Relaxed structures: Pmmn Cu3Sn(021) on Fm-3m Fe3Al(110)

1 cell of Cu3Sn(021) on 2 of Fe3Al(110), with [100] along [1-10]; the film is strained by +4.9% and −5.0% in the plane and +0.4% along its normal. The learned potential PET-MAD placed the film on the substrate, for up to three pairs of terminations. DFT then relaxed up to 6 Å on each side of the interface, with the rest of the substrate held and the rest of the film rigid, and the same atoms of each slab alone.

The interface (12 Al, 30 Cu, 36 Fe and 10 Sn atoms), relaxed in r2SCAN+rVV10:
88
Lattice="4.0691 0 0 0 11.5092 0 0 0 35.84" pbc="T T F"
Al 2.035 0 6.846
Fe 0 1.439 6.846
Fe 2.035 2.877 6.846
Fe 0 4.316 6.846
Al 2.035 5.755 6.846
Fe 0 7.193 6.846
Fe 2.035 8.632 6.846
Fe 0 10.07 6.846
Fe 0 0 8.881
Fe 2.035 1.439 8.881
Al 0 2.877 8.881
Fe 2.035 4.316 8.881
Fe 0 5.755 8.881
Fe 2.035 7.193 8.881
Al 0 8.632 8.881
Fe 2.035 10.07 8.881
Al 2.035 0 10.916
Fe 0 1.439 10.916
Fe 2.035 2.877 10.916
Fe 0 4.316 10.916
Al 2.035 5.755 10.916
Fe 0 7.193 10.916
Fe 2.035 8.632 10.916
Fe 0 10.07 10.916
Fe 2.034 1.443 12.939
Fe 2.034 4.306 12.935
Fe 2.034 7.21 12.947
Fe 0 0.005 12.956
Al 0 2.878 12.969
Fe 0 5.751 12.951
Al 0 8.636 12.973
Fe 2.034 10.063 12.955
Fe 2.034 2.884 14.942
Al 2.034 5.754 14.944
Al 2.034 0.003 14.965
Fe 4.068 1.458 15.03
Fe 4.068 4.306 15.029
Fe 4.068 7.176 14.997
Fe 2.034 8.641 15.001
Fe 4.068 10.085 15.007
Fe 2.033 4.261 16.94
Fe 0 0.039 17
Fe 2.033 1.504 16.961
Fe 4.068 5.754 16.996
Fe 2.033 7.214 16.999
Al 4.068 8.608 17.047
Fe 2.033 10.086 17.026
Al 4.067 2.895 17.198
Cu 2.031 0.153 18.925
Cu 2.031 2.845 19.023
Cu 2.03 8.666 19.007
Sn 2.031 5.691 19.07
Cu 4.065 1.495 19.359
Cu 4.065 7.348 19.419
Sn 4.065 10.208 19.513
Cu 4.065 4.086 19.6
Cu 2.03 7.382 21.121
Sn 2.03 1.382 21.278
Cu 2.03 4.223 21.264
Cu 2.03 10.046 21.266
Cu 4.064 8.662 21.809
Cu 4.065 2.973 21.935
Sn 4.065 5.809 21.888
Cu 4.064 11.297 22.065
Cu 2.03 3.021 23.483
Cu 2.03 5.654 23.599
Sn 2.03 8.569 23.585
Cu 2.03 11.386 23.581
Sn 4.064 1.442 24.28
Cu 4.065 4.314 24.269
Cu 4.065 10.116 24.322
Cu 4.064 6.953 24.351
Cu 2.029 7.006 25.865
Cu 2.03 10.242 25.876
Cu 2.029 1.297 26.012
Sn 2.03 4.208 25.958
Sn 4.063 8.587 26.513
Cu 4.064 5.725 26.599
Cu 4.064 11.476 26.627
Cu 4.064 2.693 26.664
Cu 2.027 2.709 28.229
Cu 2.027 5.839 28.19
Cu 2.027 8.454 28.259
Sn 2.027 11.367 28.546
Cu 4.061 1.431 28.745
Cu 4.061 7.112 28.747
Cu 4.062 9.761 28.848
Sn 4.058 4.287 29.05

The strained slab of Pmmn Cu3Sn(021) alone (30 Cu and 10 Sn atoms), relaxed in r2SCAN+rVV10:
40
Lattice="4.0691 0 0 0 11.5092 0 0 0 24" pbc="T T F"
Sn 2.031 5.75 6.831
Cu 2.03 0.307 7.018
Cu 2.029 8.619 7.111
Cu 2.03 2.917 7.158
Sn 4.064 10.208 7.33
Cu 4.064 7.337 7.639
Cu 4.064 1.59 7.657
Cu 4.064 4.213 7.714
Cu 2.03 7.361 9.197
Cu 2.03 10.09 9.24
Cu 2.03 4.319 9.294
Sn 2.029 1.418 9.388
Sn 4.064 5.841 9.913
Cu 4.065 8.755 9.861
Cu 4.064 3.034 10.013
Cu 4.064 11.295 10.029
Cu 2.03 3.098 11.547
Sn 2.03 8.608 11.634
Cu 2.03 11.391 11.641
Cu 2.03 5.702 11.692
Sn 4.064 1.476 12.343
Cu 4.065 4.348 12.333
Cu 4.065 6.987 12.415
Cu 4.065 10.151 12.385
Cu 2.029 7.04 13.928
Cu 2.03 10.277 13.939
Sn 2.03 4.242 14.021
Cu 2.029 1.332 14.076
Sn 4.063 8.622 14.576
Cu 4.064 0.002 14.69
Cu 4.064 2.727 14.727
Cu 4.064 5.76 14.662
Cu 2.027 2.744 16.292
Cu 2.027 5.874 16.253
Cu 2.027 8.489 16.322
Sn 2.027 11.402 16.61
Cu 4.061 1.466 16.808
Cu 4.061 7.146 16.811
Cu 4.062 9.796 16.911
Sn 4.058 4.322 17.113
